Relaxed point defects in Mg3ZnS4 (I-42m)

Each is one defect in a periodic cell, named by the atoms that it adds and removes. Nearby atoms may have rearranged, and its site needn't be the most stable one. Unless it was free, the lattice is the bulk crystal's, which may come from another functional.

One S vacancy (Mg18S23Zn6, charge +2), relaxed in r2SCAN:
47
Lattice="2.7989 -8.3968 -5.588 2.7989 8.3968 -5.588 8.3968 -2.7989 5.588" pbc="T T T"
Mg 5.598 -2.847 -8.396
S 6.956 -4.246 -6.97
S 4.254 -1.339 -7
S 9.777 -1.34 -6.919
S 4.271 4.181 -6.933
Zn 5.591 -5.605 -5.654
Mg 8.37 -2.85 -5.58
Zn 5.244 -0.351 -5.236
S 6.961 -6.927 -4.26
S 4.283 -4.19 -4.277
S 12.516 -1.397 -4.269
S 4.197 6.908 -4.282
S 9.84 -4.244 -4.225
S 6.968 -1.362 -4.205
S 9.893 1.339 -4.19
S 4.227 1.366 -4.205
S 6.938 4.281 -4.195
Mg 5.899 -8.713 -3.165
Mg 2.504 -5.283 -3.181
Mg 8.426 -5.617 -2.809
Mg 11.15 -2.785 -2.8
Mg 2.757 0.009 -2.765
Mg 8.401 0.019 -2.767
Mg 5.613 2.791 -2.769
Mg 5.598 -2.799 -2.749
Mg 11.234 2.809 -2.722
Mg 8.4 5.62 -2.713
S 9.757 -7.055 -1.375
S 7.091 -4.14 -1.395
S 4.158 -1.42 -1.363
S 9.753 -1.433 -1.363
S 1.412 1.447 -1.363
S 7.058 1.455 -1.375
S 9.748 4.142 -1.363
Mg 11.181 -5.575 -0.069
Zn 2.82 -2.803 -0.055
Zn 8.396 -8.386 -0.047
Zn 8.428 -2.764 0.012
Mg 5.644 0.021 -0.035
Mg 11.159 -0.011 0.007
Zn 8.391 2.798 0.01
Mg 5.98 -5.223 0.375
S 9.76 -4.175 1.363
S 7.005 -1.466 1.365
S 9.739 1.435 1.357
Mg 8.386 -0.015 2.767
Mg 8.387 -2.803 5.549

One S vacancy (Mg18S23Zn6, charge -3, atomic moments summing to 0.3 μB), relaxed in r2SCAN:
47
Lattice="2.7989 -8.3968 -5.588 2.7989 8.3968 -5.588 8.3968 -2.7989 5.588" pbc="T T T"
Mg 5.656 0.066 -11.009
Mg 5.644 -2.872 -8.388
Mg 8.081 0.387 -8.268
Mg 5.746 2.414 -8.243
S 9.689 -1.299 -7.069
S 4.194 -1.582 -6.974
S 4.339 4.266 -7.035
S 7.007 -4.26 -6.895
Zn 5.164 0.72 -6.34
Mg 8.207 2.537 -5.862
Zn 11.047 0.006 -5.666
Mg 3.019 2.697 -5.688
Zn 5.597 -5.603 -5.523
Mg 2.788 -2.897 -5.541
Mg 8.41 -2.74 -5.544
Zn 5.62 5.54 -5.543
S 12.452 -1.28 -4.34
S 7.019 -6.955 -4.239
S 9.914 -4.196 -4.204
S 6.976 -1.361 -4.216
S 9.795 1.396 -4.22
S 7.017 4.16 -4.231
S 4.295 6.915 -4.184
S 4.222 -4.297 -4.148
S 4.202 1.363 -4.033
Mg 8.401 -5.546 -2.806
Mg 5.644 -2.795 -2.829
Mg 8.407 -0.055 -2.822
Mg 5.638 2.782 -2.754
Mg 11.183 2.788 -2.777
Mg 8.352 5.606 -2.772
Mg 11.375 -2.743 -2.712
Mg 2.789 -0.031 -2.725
S 9.725 -7.042 -1.399
S 7.035 -4.162 -1.335
S 4.197 -1.463 -1.333
S 9.781 -1.464 -1.349
S 1.424 1.446 -1.339
S 7.101 1.422 -1.326
S 9.8 4.216 -1.317
Zn 8.399 -2.81 -0.013
Mg 5.624 -0.01 0.012
Zn 8.458 2.808 0.034
S 9.844 1.365 1.287
S 9.758 -4.172 1.38
S 7.055 -1.45 1.398
Mg 8.435 0.026 2.788

One Mg vacancy (Mg17S24Zn6, charge -2), relaxed in r2SCAN:
47
Lattice="2.7989 -8.3968 -5.588 2.7989 8.3968 -5.588 8.3968 -2.7989 5.588" pbc="T T T"
Mg 5.63 -2.767 -8.452
Mg 8.352 -0.042 -8.446
Mg 5.56 2.761 -8.44
S 6.969 -4.215 -6.959
S 4.237 -1.37 -6.956
S 9.831 -1.329 -6.965
S 6.966 1.365 -6.962
S 4.256 4.224 -6.957
Zn 5.565 -5.629 -5.66
Mg 2.8 -2.804 -5.582
Mg 8.424 -2.787 -5.61
Zn 5.601 0.005 -5.612
Mg 2.799 2.813 -5.588
Mg 8.394 2.791 -5.578
Zn 11.232 -0.04 -5.533
Zn 5.557 5.621 -5.53
S 6.957 -6.942 -4.222
S 4.256 -4.229 -4.223
S 9.827 -4.244 -4.226
S 6.97 -1.352 -4.229
S 12.539 -1.349 -4.228
S 4.242 1.346 -4.229
S 9.838 1.376 -4.216
S 6.975 4.232 -4.221
S 4.246 6.943 -4.241
Mg 8.404 -5.606 -2.799
Mg 5.597 -2.792 -2.799
Mg 11.24 -2.77 -2.849
Mg 8.406 0.019 -2.788
Mg 5.597 2.808 -2.797
Mg 2.76 0.031 -2.737
Mg 11.16 2.839 -2.723
Mg 8.429 5.561 -2.729
S 9.753 -7.024 -1.362
S 7.033 -4.163 -1.369
S 4.168 -1.453 -1.368
S 9.754 -1.45 -1.365
S 1.455 1.448 -1.363
S 7.001 1.411 -1.362
S 9.738 4.147 -1.35
Zn 8.432 2.825 -0.058
Zn 8.393 -2.802 0.011
Mg 5.575 -0.016 0.02
S 9.755 -4.16 1.37
S 7.033 -1.449 1.371
S 9.728 1.424 1.365
Mg 8.431 -0.042 2.852

One interstitial S atom (Mg18S25Zn6, charge -2), loosely relaxed in r2SCAN:
49
Lattice="2.7989 -8.3968 -5.588 2.7989 8.3968 -5.588 8.3968 -2.7989 5.588" pbc="T T T"
Mg 5.263 -2.776 -8.49
S 6.752 -4.203 -7.108
S 4.341 4.211 -7.053
S 9.658 -1.401 -7.012
S 7.073 1.484 -6.953
S 4.56 -1.112 -6.696
Mg 2.978 2.595 -5.812
Mg 8.074 -2.706 -5.745
Zn 5.601 -5.622 -5.649
Zn 5.568 5.596 -5.587
Zn 10.955 -0.264 -5.381
Zn 5.814 0.194 -5.423
S 9.567 -4.095 -4.568
S 4.241 -4.258 -4.292
S 4.167 6.949 -4.263
S 6.97 -6.931 -4.235
S 6.989 4.282 -4.23
S 12.49 -1.548 -4.118
S 6.979 -1.318 -4.078
S 9.756 1.317 -4.078
S 4.306 1.428 -4.146
Mg 5.552 -8.362 -2.854
Mg 2.823 -5.663 -2.895
Mg 8.65 -5.673 -2.776
Mg 11.195 -3.197 -2.794
Mg 5.593 -2.856 -2.797
Mg 2.796 0.015 -2.845
Mg 5.595 2.909 -2.75
S 11.176 -5.665 -2.624
Mg 8.419 -0.056 -2.614
S 7.109 -4.193 -1.394
S 9.827 -1.638 -1.434
S 4.139 -1.451 -1.382
S 6.967 1.441 -1.37
S 1.395 1.466 -1.441
S 9.747 4.179 -1.422
S 9.444 -7.394 -1.075
Mg 11.203 -5.639 -0.199
Mg 5.702 -5.565 0.039
Zn 8.404 -2.803 0.01
Mg 5.566 -0.002 -0.006
Zn 8.339 2.811 0.019
S 9.914 1.235 0.918
S 9.779 -4.198 1.327
S 7.061 -1.389 1.357
Mg 8.42 -5.614 2.794
Mg 5.594 -2.717 2.808
Mg 8.379 0.253 2.765
Mg 8.36 -2.77 5.528

One interstitial S atom (Mg18S25Zn6, charge -1, atomic moments summing to 0.7 μB), relaxed in r2SCAN:
49
Lattice="2.7989 -8.3968 -5.588 2.7989 8.3968 -5.588 8.3968 -2.7989 5.588" pbc="T T T"
Mg 5.421 -2.79 -8.454
Mg 5.587 2.746 -8.423
S 6.786 -4.27 -7.071
S 9.573 -1.528 -6.97
S 7.096 1.49 -6.957
S 4.304 4.241 -7.006
S 4.602 -1.092 -6.877
Zn 5.515 -5.62 -5.653
Mg 2.887 2.733 -5.719
Mg 8.126 -2.865 -5.64
Zn 5.837 0.207 -5.48
Mg 3.176 -2.474 -5.413
Zn 10.955 -0.301 -5.426
S 9.712 -4.227 -4.47
S 6.895 -6.94 -4.338
S 4.193 6.963 -4.271
S 4.276 -4.248 -4.183
S 9.846 1.334 -4.162
S 4.287 1.422 -4.205
S 7.008 4.308 -4.25
S 12.483 -1.503 -4.144
S 6.956 -1.352 -4.128
Mg 8.497 -5.693 -2.856
Mg 5.594 -8.38 -2.837
Mg 11.151 -3.164 -2.761
Mg 2.804 0.104 -2.761
Mg 5.619 2.902 -2.813
Mg 5.632 -2.84 -2.708
Mg 8.446 -0.045 -2.73
S 10.834 -5.905 -1.939
S 9.019 -7.844 -1.74
S 9.751 4.207 -1.464
S 7.158 -4.206 -1.397
S 9.846 -1.552 -1.432
S 4.149 -1.416 -1.391
S 7.016 1.446 -1.445
S 1.324 1.497 -1.428
Zn 8.377 2.829 -0.118
Mg 5.713 -5.536 0.032
Zn 2.798 -2.769 -0.01
Zn 8.475 -2.823 -0.037
Mg 5.602 0.025 -0.041
S 9.819 1.41 1.083
S 7.103 -1.441 1.219
S 9.822 -4.116 1.406
Mg 8.368 0.165 2.694
Mg 8.445 -5.585 2.787
Mg 5.619 -2.641 2.771
Mg 8.351 -2.782 5.544

One interstitial Mg atom (Mg19S24Zn6, charge +1, atomic moments summing to 0.5 μB), loosely relaxed in r2SCAN:
49
Lattice="2.7989 -8.3968 -5.588 2.7989 8.3968 -5.588 8.3968 -2.7989 5.588" pbc="T T T"
Mg 5.592 -0.034 -11.081
Mg 5.659 -2.828 -8.285
S 4.202 -1.358 -7
S 9.867 -1.316 -6.988
S 6.944 1.376 -6.985
S 4.229 4.237 -6.987
S 7.045 -4.312 -6.945
Mg 8.45 -2.812 -5.684
Zn 5.636 -0.06 -5.678
Zn 5.638 -5.581 -5.564
Mg 2.792 -2.758 -5.575
Mg 3.046 2.713 -5.561
Zn 5.551 5.559 -5.576
S 6.932 -1.485 -4.377
S 4.242 -4.223 -4.267
S 9.824 1.386 -4.257
S 6.962 -6.935 -4.177
S 12.544 -1.319 -4.22
S 4.314 1.208 -4.246
S 6.973 4.248 -4.229
S 4.234 6.903 -4.176
S 9.793 -4.073 -4.119
Mg 8.343 -0.092 -3.072
Mg 5.58 2.769 -2.887
Mg 5.58 -8.386 -2.801
Mg 2.82 -5.567 -2.834
Mg 8.418 -5.58 -2.782
Mg 5.593 -2.797 -2.835
Mg 11.216 -2.694 -2.75
Mg 2.775 -0.002 -2.798
Mg 11.152 2.802 -2.779
S 6.821 1.13 -1.622
S 7.025 -4.134 -1.379
S 4.06 -1.544 -1.416
S 9.767 4.26 -1.397
S 9.758 -7.004 -1.336
S 9.696 -1.294 -1.315
S 1.503 1.334 -1.214
Mg 5.339 -0.04 -0.067
Zn 8.397 -8.367 -0.004
Mg 5.579 -5.589 -0.034
Zn 8.349 -2.857 0.017
Mg 8.406 0.42 0.02
Zn 8.36 3.092 0.078
S 7.073 -1.297 1.328
S 9.71 -4.136 1.369
S 10.051 1.094 1.628
Mg 5.587 -2.75 2.765
Mg 8.461 -0.073 3.079

S in place of one Mg atom (Mg17S25Zn6, charge +2), loosely relaxed in r2SCAN:
48
Lattice="2.7989 -8.3968 -5.588 2.7989 8.3968 -5.588 8.3968 -2.7989 5.588" pbc="T T T"
Mg 5.588 -2.844 -8.371
Mg 8.427 -0.049 -8.342
S 4.348 4.157 -7.195
S 6.922 -4.241 -6.88
S 4.247 -1.391 -6.942
S 9.867 -1.405 -6.915
S 7.052 1.211 -6.801
Zn 5.693 -5.777 -5.682
Mg 8.406 -2.81 -5.534
Zn 5.582 -0.063 -5.529
Mg 8.399 2.79 -5.549
S 6.945 -6.968 -4.19
S 9.916 -4.222 -4.226
S 6.892 -1.451 -4.177
S 12.573 -1.172 -4.227
S 9.816 1.335 -4.197
S 4.258 1.366 -4.223
S 6.97 4.234 -4.177
S 4.248 6.92 -4.21
S 3.988 -4.313 -4.149
S 2.723 -5.525 -2.876
Mg 8.408 -5.552 -2.832
Mg 2.786 0.029 -2.825
Mg 8.334 -0.026 -2.797
Mg 5.573 2.811 -2.756
Mg 5.571 -2.815 -2.679
Mg 11.206 -2.809 -2.734
S 9.753 -7.03 -1.429
S 7.02 -4.197 -1.356
S 9.736 -1.45 -1.396
S 4.14 -1.388 -1.362
S 1.412 1.456 -1.392
S 7.039 1.46 -1.366
S 9.814 4.167 -1.322
Zn 8.291 -8.254 -0.119
Mg 11.056 -5.513 -0.083
Zn 8.35 -2.777 -0.033
Mg 11.191 -0.103 -0.021
Mg 0.086 -0.007 -0.004
Mg 5.624 0.034 0.008
Zn 8.417 2.785 -0.019
Zn 3.014 -2.654 0.161
S 9.726 -4.106 1.345
S 7.028 -1.438 1.348
S 9.822 1.425 1.291
Mg 8.331 -5.525 2.691
Mg 8.408 0.022 2.716
Mg 5.653 -2.801 2.821

S in place of one Mg atom (Mg17S25Zn6, charge +4), relaxed in r2SCAN:
48
Lattice="2.7989 -8.3968 -5.588 2.7989 8.3968 -5.588 8.3968 -2.7989 5.588" pbc="T T T"
Mg 5.597 -2.902 -8.357
S 5.578 2.79 -8.397
S 6.703 1.604 -7.156
S 4.435 3.996 -7.213
S 6.945 -4.244 -6.863
S 4.223 -1.484 -6.903
S 9.781 -1.334 -6.944
Zn 5.833 -5.902 -5.783
Mg 8.411 -2.807 -5.535
Zn 5.265 -0.261 -5.308
S 9.983 -4.17 -4.268
S 9.697 1.378 -4.304
S 7.015 -6.971 -4.189
S 6.89 -1.403 -4.214
S 4.228 1.381 -4.174
S 4.22 6.912 -4.183
S 6.953 4.271 -4.137
S 4.011 -4.482 -3.999
S 12.777 -1.154 -4.004
Mg 5.622 -8.418 -2.889
Mg 8.496 -5.52 -2.887
Mg 2.751 0.008 -2.788
Mg 8.319 0.004 -2.793
Mg 5.599 2.812 -2.719
Mg 11.179 -2.868 -2.642
Mg 5.645 -2.76 -2.631
S 9.77 -7.055 -1.458
S 7.095 -4.184 -1.398
S 4.156 -1.38 -1.353
S 9.719 -1.443 -1.416
S 1.413 1.465 -1.383
S 7.058 1.467 -1.35
S 9.834 4.145 -1.343
Zn 8.128 -8.076 -0.301
Mg 0.147 -0.075 -0.066
Mg 11.03 -5.613 -0.036
Mg 5.598 -5.39 0.02
Zn 8.395 -2.787 -0.011
Mg 11.124 -0.154 0.02
Mg 5.686 0.012 0.013
Zn 8.449 2.78 -0.025
Zn 3.097 -2.535 0.266
S 9.829 1.425 1.29
S 9.756 -4.15 1.351
S 7.048 -1.482 1.353
Mg 8.286 -5.542 2.618
Mg 8.425 -0.004 2.682
Mg 5.658 -2.773 2.861

S in place of one Mg atom (Mg17S25Zn6, charge -2), loosely relaxed in r2SCAN:
48
Lattice="2.7989 -8.3968 -5.588 2.7989 8.3968 -5.588 8.3968 -2.7989 5.588" pbc="T T T"
S 6.136 -0.578 -9.797
Mg 5.534 -2.612 -8.45
Mg 8.209 0.024 -8.48
Mg 5.562 2.689 -8.484
S 4.233 4.201 -7.074
S 6.897 -4.155 -6.953
S 9.785 -1.261 -6.987
S 4.14 -1.339 -6.853
S 6.949 1.419 -6.906
Zn 5.545 -5.615 -5.704
Mg 8.405 -2.749 -5.638
Zn 11.178 -0.027 -5.573
Zn 5.566 0.052 -5.6
S 6.893 -6.956 -4.258
S 6.964 -1.31 -4.256
S 7.081 4.157 -4.275
S 4.219 -4.262 -4.241
S 9.784 -4.219 -4.235
S 12.435 -1.34 -4.221
S 4.217 1.424 -4.244
S 9.854 1.37 -4.2
S 4.864 6.316 -4.049
Mg 5.627 -2.817 -2.898
Mg 8.372 -5.623 -2.845
Mg 11.178 -2.775 -2.806
Mg 2.735 0.075 -2.815
Mg 8.362 0.064 -2.79
Mg 5.553 2.904 -2.819
Mg 11.117 2.889 -2.744
S 4.198 -1.435 -1.513
S 9.724 -7.022 -1.387
S 7.045 -4.144 -1.414
S 9.718 -1.39 -1.361
S 1.436 1.482 -1.437
S 6.941 1.467 -1.385
S 9.663 4.188 -1.409
Zn 3.011 -3.014 -0.293
Zn 8.38 2.877 -0.085
Mg 5.69 -5.638 -0.023
Mg 11.126 -5.622 0.042
Zn 8.366 -2.754 -0.013
Mg 5.528 0.006 -0.028
Mg 11.178 0.077 -0.014
S 6.999 -1.394 1.328
S 9.719 1.514 1.329
S 9.699 -4.128 1.355
Mg 5.577 -2.759 2.812
Mg 8.421 0.014 2.791

S in place of one Mg atom (Mg17S25Zn6, charge -4), loosely relaxed in r2SCAN:
48
Lattice="2.7989 -8.3968 -5.588 2.7989 8.3968 -5.588 8.3968 -2.7989 5.588" pbc="T T T"
Mg 5.633 -2.803 -8.441
S 4.268 -1.293 -7.065
S 7.019 -4.248 -6.997
S 9.573 -1.188 -6.993
S 6.712 1.573 -7.043
S 4.495 4.516 -6.527
Mg 2.976 2.715 -5.907
Zn 5.743 0.046 -5.664
Mg 8.045 3.017 -5.683
Mg 8.392 -2.756 -5.601
Mg 2.889 -2.744 -5.621
Zn 5.646 -5.516 -5.548
Zn 11.063 0.08 -5.477
S 12.259 -1.942 -5.379
S 9.572 1.644 -4.499
S 9.851 -4.256 -4.258
S 4.316 -4.151 -4.295
S 7.028 -6.896 -4.196
S 7.056 -1.297 -4.184
S 4.315 1.334 -4.235
S 4.259 7.128 -4.092
S 7.095 4.423 -3.897
Mg 11.293 -2.581 -3.008
S 11.432 -0.179 -2.887
Mg 5.608 -2.74 -2.837
Mg 2.913 -0.046 -2.819
Mg 8.841 -0.042 -2.798
Mg 11.424 2.281 -2.831
Mg 5.714 2.756 -2.786
Mg 5.45 -8.089 -2.714
Mg 8.416 -5.512 -2.727
Mg 8.57 5.683 -2.147
S 9.919 3.71 -1.511
S 6.941 -4.132 -1.361
S 7.146 1.325 -1.357
S 1.603 1.403 -1.386
S 9.781 -6.968 -1.347
S 4.296 -1.355 -1.277
S 9.579 -1.751 -1.092
Mg 0.2 -0.333 -0.316
Zn 8.488 2.707 0.022
Mg 5.732 -0.007 0.125
Zn 8.264 -2.971 0.256
Zn 2.974 -2.616 0.328
S 9.824 1.32 1.378
S 9.805 -4.302 1.492
S 7.007 -1.492 1.63
Mg 8.454 -0.014 2.907

S in place of one Mg atom (Mg17S25Zn6, charge +3, atomic moments summing to 0.7 μB), relaxed in r2SCAN:
48
Lattice="2.7989 -8.3968 -5.588 2.7989 8.3968 -5.588 8.3968 -2.7989 5.588" pbc="T T T"
Mg 5.582 -2.867 -8.359
Mg 8.478 -0.08 -8.372
S 4.347 4.068 -7.271
S 6.926 -4.237 -6.866
S 4.248 -1.403 -6.924
S 9.884 -1.392 -6.878
S 7.075 1.171 -6.754
Zn 5.752 -5.84 -5.74
Mg 8.414 -2.816 -5.522
Zn 5.519 -0.083 -5.482
S 6.96 -6.975 -4.193
S 9.944 -4.211 -4.237
S 6.887 -1.439 -4.189
S 12.642 -1.11 -4.157
S 9.763 1.348 -4.234
S 4.25 1.379 -4.212
S 6.966 4.262 -4.156
S 4.242 6.92 -4.176
S 3.924 -4.384 -4.109
S 2.678 -5.543 -2.91
Mg 8.425 -5.538 -2.861
Mg 2.768 0.025 -2.837
Mg 8.314 -0.016 -2.791
Mg 5.562 -2.799 -2.678
Mg 11.183 -2.838 -2.691
Mg 5.575 2.821 -2.745
S 9.755 -7.024 -1.451
S 7.027 -4.183 -1.391
S 4.13 -1.38 -1.37
S 9.716 -1.45 -1.408
S 1.41 1.46 -1.405
S 7.038 1.471 -1.363
S 9.838 4.158 -1.316
Zn 8.269 -8.177 -0.153
Mg 11.031 -5.518 -0.086
Mg 5.608 -5.508 0.044
Zn 8.341 -2.776 -0.035
Mg 11.15 -0.134 -0.004
Mg 0.14 -0.041 -0.031
Mg 5.641 0.028 0
Zn 8.428 2.781 -0.024
Zn 3.066 -2.573 0.227
S 9.716 -4.111 1.334
S 7.026 -1.447 1.347
S 9.826 1.426 1.286
Mg 8.304 -5.523 2.655
Mg 8.408 0.021 2.696
Mg 5.674 -2.795 2.847

S in place of one Mg atom (Mg17S25Zn6, charge -1, atomic moments summing to 0.6 μB), loosely relaxed in r2SCAN:
48
Lattice="2.7989 -8.3968 -5.588 2.7989 8.3968 -5.588 8.3968 -2.7989 5.588" pbc="T T T"
S 5.624 -0.531 -10.166
Mg 5.491 -2.752 -8.404
S 6.94 -4.183 -6.968
S 9.832 -1.323 -6.979
S 6.941 1.353 -6.997
S 4.253 4.224 -6.995
S 4.188 -1.356 -6.887
Zn 5.559 -5.608 -5.702
Mg 8.407 -2.775 -5.62
Zn 5.593 0.011 -5.593
S 6.941 -6.941 -4.275
S 4.24 -4.249 -4.246
S 9.819 -4.232 -4.248
S 6.984 -1.327 -4.247
S 12.371 -1.242 -4.191
S 4.26 1.39 -4.25
S 9.817 1.422 -4.221
S 7.024 4.233 -4.232
S 4.527 6.621 -4.097
Mg 2.767 -5.632 -2.88
Mg 5.619 -2.8 -2.866
Mg 5.617 -8.363 -2.834
Mg 8.383 -5.591 -2.84
Mg 11.205 -2.807 -2.815
Mg 8.409 0.029 -2.795
Mg 2.767 0.066 -2.807
Mg 5.576 2.854 -2.805
S 9.735 -7.008 -1.401
S 7.033 -4.147 -1.4
S 4.19 -1.43 -1.448
S 9.741 -1.434 -1.363
S 1.465 1.479 -1.432
S 7.003 1.453 -1.394
S 9.736 4.151 -1.345
Zn 2.955 -2.916 -0.168
Zn 8.353 -8.333 -0.028
Mg 5.604 -5.602 -0.044
Mg 11.153 -5.617 0.027
Zn 8.389 -2.787 -0.007
Mg 5.586 0.006 -0.027
Mg 11.192 0.016 -0.011
Zn 8.389 2.819 -0.042
S 7.026 -1.421 1.335
S 9.72 1.443 1.328
S 9.737 -4.142 1.362
Mg 8.382 -5.543 2.829
Mg 5.654 -2.773 2.83
Mg 8.417 -0.019 2.807

S in place of one Mg atom (Mg17S25Zn6, charge -3, atomic moments summing to 0.7 μB), relaxed in r2SCAN:
48
Lattice="2.7989 -8.3968 -5.588 2.7989 8.3968 -5.588 8.3968 -2.7989 5.588" pbc="T T T"
Mg 5.605 -2.773 -8.472
S 4.249 -1.277 -7.067
S 9.571 -1.223 -7.113
S 6.977 -4.207 -7.018
S 6.868 1.546 -6.883
S 4.331 4.582 -6.346
Zn 5.685 0.038 -5.663
Zn 5.598 -5.496 -5.593
Mg 2.885 -2.764 -5.637
Mg 8.401 -2.75 -5.626
Mg 8.288 2.858 -5.519
S 12.182 -1.854 -5.241
S 4.247 -4.209 -4.293
S 9.868 -4.189 -4.25
S 9.726 1.329 -4.318
S 6.995 -6.865 -4.24
S 6.946 -1.386 -4.209
S 4.258 1.31 -4.226
S 4.27 7.119 -4.141
S 7.142 4.341 -3.924
Mg 11.366 -2.452 -2.932
Mg 5.433 -8.068 -2.771
Mg 8.426 -5.5 -2.807
Mg 5.563 -2.863 -2.82
Mg 2.872 -0.084 -2.806
Mg 8.422 -0.055 -2.765
Mg 11.465 2.25 -2.804
Mg 5.619 2.789 -2.817
S 12.26 -0.113 -2.584
Mg 8.563 5.665 -2.24
S 9.93 3.777 -1.506
S 9.764 -6.966 -1.41
S 1.558 1.403 -1.411
S 6.988 -4.189 -1.325
S 9.582 -1.606 -1.272
S 4.288 -1.406 -1.289
S 7.039 1.407 -1.336
Mg 0.135 -0.232 -0.257
Zn 8.247 -8.332 -0.165
Mg 11.297 -0.105 -0.232
Zn 8.461 2.783 0.017
Mg 5.677 -0.001 0.123
Zn 8.321 -2.913 0.153
Zn 3.085 -2.629 0.343
S 9.779 -4.296 1.436
S 9.775 1.354 1.356
S 7.025 -1.495 1.556
Mg 8.443 -0.009 2.856

S in place of one Zn atom (Mg18S25Zn5, charge +4), loosely relaxed in r2SCAN:
48
Lattice="2.7989 -8.3968 -5.588 2.7989 8.3968 -5.588 8.3968 -2.7989 5.588" pbc="T T T"
Mg 5.774 -2.908 -8.482
S 4.258 4.26 -6.963
S 6.951 -4.309 -6.935
S 9.845 -1.386 -6.909
S 4.412 -1.187 -6.797
S 6.805 1.176 -6.771
Mg 8.542 -2.979 -5.701
Zn 5.594 -5.699 -5.58
S 5.59 -0.006 -5.601
S 6.767 -1.177 -4.386
S 4.408 1.184 -4.418
S 12.585 -1.373 -4.276
S 9.874 1.347 -4.257
S 4.221 6.972 -4.265
S 4.254 -4.302 -4.219
S 6.935 4.266 -4.232
S 6.905 -6.947 -4.137
S 9.878 -4.262 -4.15
Mg 5.7 -8.582 -2.877
Mg 2.671 -5.544 -2.878
Mg 11.098 -2.617 -2.907
Mg 8.396 -5.613 -2.758
Mg 5.418 -2.88 -2.688
Mg 2.686 -0.162 -2.719
Mg 8.442 0.2 -2.722
Mg 5.75 2.872 -2.697
S 9.779 -7.044 -1.375
S 7.023 -4.117 -1.415
S 9.67 -1.416 -1.408
S 1.483 1.438 -1.424
S 9.752 4.135 -1.38
S 4.162 -1.402 -1.324
S 7.024 1.453 -1.279
Mg 11.036 0.155 -0.181
Zn 8.433 -8.402 -0.037
Zn 2.797 -2.774 -0.004
Zn 8.318 -2.755 0
Zn 8.447 2.828 0.025
Mg 11.077 -5.739 0.147
Mg 5.578 0.024 0.084
Mg 5.746 -5.44 0.154
S 9.724 -4.134 1.297
S 7.023 -1.439 1.376
S 9.769 1.454 1.41
Mg 8.398 -5.57 2.775
Mg 5.623 -2.796 2.807
Mg 8.391 -0.023 2.786
Mg 8.403 -2.8 5.508

Mg in place of one S atom (Mg19S23Zn6, charge +2), loosely relaxed in r2SCAN:
48
Lattice="2.7989 -8.3968 -5.588 2.7989 8.3968 -5.588 8.3968 -2.7989 5.588" pbc="T T T"
Mg 5.591 -2.869 -8.428
Mg 8.252 0.056 -8.299
S 6.946 -4.251 -6.955
S 4.239 -1.404 -7.038
S 9.74 -1.345 -6.978
S 4.4 4.101 -6.919
Zn 5.737 -0.161 -5.832
Mg 5.963 2.484 -5.816
Zn 5.61 -5.644 -5.628
Mg 8.394 -2.841 -5.58
S 12.518 -1.48 -4.37
S 9.846 -4.297 -4.285
S 4.262 -4.238 -4.296
S 6.964 -1.354 -4.276
S 4.334 1.365 -4.305
S 6.969 4.138 -4.263
S 6.863 -6.986 -4.175
S 9.966 1.276 -4.16
S 4.233 6.941 -4.221
Mg 2.726 -5.627 -3.149
Mg 8.413 -5.644 -2.857
Mg 11.181 -2.856 -2.86
Mg 5.593 -2.795 -2.849
Mg 2.817 -0.017 -2.846
Mg 8.382 -0.028 -2.802
Mg 8.397 5.635 -2.719
Mg 5.586 2.737 -2.642
S 7.125 -4.096 -1.462
S 9.748 -7.072 -1.405
S 9.791 -1.462 -1.42
S 4.182 -1.434 -1.402
S 1.467 1.406 -1.421
S 9.767 4.066 -1.442
S 7.033 1.359 -1.332
Zn 8.399 -8.443 -0.097
Mg 11.194 -5.618 -0.074
Zn 8.456 -2.757 -0.03
Zn 2.854 -2.664 0.007
Mg 11.113 -0.041 -0.005
Zn 8.407 2.748 -0.029
Mg 5.557 -0.02 0.064
Mg 6.199 -5.255 0.349
S 9.772 -4.188 1.331
S 9.744 1.397 1.336
S 7.017 -1.512 1.354
Mg 8.527 -5.655 2.831
Mg 8.387 -0.044 2.767
Mg 8.427 -2.876 5.481

Mg in place of one S atom (Mg19S23Zn6, charge +4), relaxed in r2SCAN:
48
Lattice="2.7989 -8.3968 -5.588 2.7989 8.3968 -5.588 8.3968 -2.7989 5.588" pbc="T T T"
Mg 5.596 -3.02 -8.364
Mg 5.739 0.087 -8.37
S 4.352 -1.247 -6.98
S 6.977 -4.269 -6.909
S 9.801 -1.37 -6.879
S 4.26 4.195 -6.913
Zn 5.589 -5.596 -5.592
Mg 8.375 -2.868 -5.539
Zn 5.296 -0.341 -5.04
S 4.291 -4.087 -4.305
S 6.963 -6.926 -4.239
S 9.829 -4.269 -4.191
S 4.234 1.398 -4.18
S 4.144 6.988 -4.173
S 12.65 -1.451 -4.143
S 7.016 -1.388 -4.134
S 9.941 1.333 -4.127
S 6.929 4.343 -4.129
Mg 6.26 -8.994 -3.405
Mg 2.347 -4.981 -3.364
Mg 8.388 -5.611 -2.77
Mg 11.003 -2.769 -2.773
Mg 2.757 0.041 -2.755
Mg 5.607 -2.798 -2.685
Mg 8.422 0.017 -2.719
Mg 5.613 2.808 -2.738
Mg 11.237 2.859 -2.679
Mg 8.46 5.6 -2.644
S 1.437 1.508 -1.376
S 7.101 1.504 -1.391
S 9.793 -7.022 -1.34
S 7.055 -4.168 -1.331
S 4.16 -1.366 -1.321
S 9.716 -1.441 -1.291
S 9.746 4.117 -1.315
Zn 8.24 -8.209 -0.187
Zn 2.98 -2.944 -0.189
Mg 11.178 -5.493 -0.063
Mg 5.698 0.112 -0.057
Mg 11.151 -0.02 0.021
Zn 8.365 -2.775 0.06
Zn 8.383 2.792 0.059
Mg 5.954 -5.242 0.447
S 9.762 -4.159 1.391
S 6.944 -1.442 1.39
S 9.724 1.413 1.362
Mg 8.361 -0.015 2.759
Mg 8.42 -2.786 5.383
